Relaxed crystal structures

Hf2SnN (P63/mmc), relaxed in r2SCAN+rVV10:
{"group": "P6_3/mmc", "cell": {"a": 3.24, "c": 14.469}, "sites": [["Hf", "4f", "1/3", "2/3", 0.0864], ["Sn", "2d", "1/3", "2/3", 0.75], ["N", "2a", 0, 0, 0]]}

Hf2SnN3 (R-3m), relaxed in r2SCAN+rVV10:
{"group": "R-3m", "cell": {"a": 3.242, "c": 28.332}, "sites": [["Sn", "3a", 0, 0, 0], ["N", "6c", 0, 0, 0.0836], ["Hf", "6c", 0, 0, 0.2165], ["N", "3b", 0, 0, 0.5]]}

PbHf2N3 (R-3m), relaxed in r2SCAN+rVV10:
{"group": "R-3m", "cell": {"a": 3.261, "c": 29.028}, "sites": [["Pb", "3a", 0, 0, 0], ["N", "6c", 0, 0, 0.0862], ["Hf", "6c", 0, 0, 0.2154], ["N", "3b", 0, 0, 0.5]]}

InHf2N3 (R-3m), relaxed in r2SCAN+rVV10:
{"group": "R-3m", "cell": {"a": 3.229, "c": 28.011}, "sites": [["In", "3a", 0, 0, 0], ["N", "6c", 0, 0, 0.0825], ["Hf", "6c", 0, 0, 0.2173], ["N", "3b", 0, 0, 0.5]]}

CdHf2N3 (R-3m), relaxed in r2SCAN+rVV10:
{"group": "R-3m", "cell": {"a": 3.242, "c": 27.852}, "sites": [["Cd", "3a", 0, 0, 0], ["N", "6c", 0, 0, 0.0823], ["Hf", "6c", 0, 0, 0.2175], ["N", "3b", 0, 0, 0.5]]}

TlHf2N3 (R-3m), relaxed in r2SCAN+rVV10:
{"group": "R-3m", "cell": {"a": 3.246, "c": 28.975}, "sites": [["Tl", "3a", 0, 0, 0], ["N", "6c", 0, 0, 0.0858], ["Hf", "6c", 0, 0, 0.2155], ["N", "3b", 0, 0, 0.5]]}

TlHf2N3 (P-3m1), relaxed in r2SCAN+rVV10:
{"group": "P-3m1", "cell": {"a": 3.259, "c": 9.271}, "sites": [["Tl", "1a", 0, 0, 0], ["N", "2d", "1/3", "2/3", 0.2464], ["Hf", "2d", "2/3", "1/3", 0.3474], ["N", "1b", 0, 0, 0.5]]}

PbHf2N3 (P-3m1), relaxed in r2SCAN+rVV10:
{"group": "P-3m1", "cell": {"a": 3.247, "c": 9.459}, "sites": [["Pb", "1a", 0, 0, 0], ["N", "2d", "1/3", "2/3", 0.2511], ["Hf", "2d", "2/3", "1/3", 0.3505], ["N", "1b", 0, 0, 0.5]]}

CaHf2N3 (P63/mmc), relaxed in PBEsol:
{"group": "P6_3/mmc", "cell": {"a": 3.221, "c": 16.592}, "sites": [["Ca", "2a", 0, 0, 0], ["N", "4f", "1/3", "2/3", 0.0967], ["Hf", "4f", "2/3", "1/3", 0.1636], ["N", "2b", 0, 0, 0.25]]}

ZnHf2N3 (R3m), relaxed in PBEsol:
{"group": "R3m", "cell": {"a": 3.2, "c": 23.832}, "sites": [["N", "3a", 0, 0, 0], ["Hf", "3a", 0, 0, 0.3769], ["N", "3a", 0, 0, 0.7679], ["Hf", "3a", 0, 0, 0.1549], ["N", "3a", 0, 0, 0.5421], ["Zn", "3a", 0, 0, 0.9207]]}

MgHf2N3 (R3m), relaxed in PBEsol:
{"group": "R3m", "cell": {"a": 3.204, "c": 24.26}, "sites": [["N", "3a", 0, 0, 0], ["Hf", "3a", 0, 0, 0.3757], ["N", "3a", 0, 0, 0.7658], ["Hf", "3a", 0, 0, 0.1521], ["N", "3a", 0, 0, 0.5393], ["Mg", "3a", 0, 0, 0.9182]]}

AlHf2N3 (R3m), relaxed in r2SCAN+rVV10:
{"group": "R3m", "cell": {"a": 3.153, "c": 23.865}, "sites": [["N", "3a", 0, 0, 0], ["Hf", "3a", 0, 0, 0.3815], ["N", "3a", 0, 0, 0.7683], ["Hf", "3a", 0, 0, 0.157], ["N", "3a", 0, 0, 0.5598], ["Al", "3a", 0, 0, 0.925]]}

MgHf2N3 (P-3m1), relaxed in r2SCAN+rVV10:
{"group": "P-3m1", "cell": {"a": 3.17, "c": 7.748}, "sites": [["Mg", "1a", 0, 0, 0], ["N", "2d", "1/3", "2/3", 0.1715], ["Hf", "2d", "2/3", "1/3", 0.328], ["N", "1b", 0, 0, 0.5]]}

CaHf2N3 (P63/mmc), relaxed in PBEsol:
{"group": "P6_3/mmc", "cell": {"a": 3.219, "c": 16.371}, "sites": [["N", "2a", 0, 0, 0], ["Hf", "4f", "1/3", "2/3", 0.0811], ["N", "4f", "2/3", "1/3", 0.1518], ["Ca", "2b", 0, 0, 0.25]]}
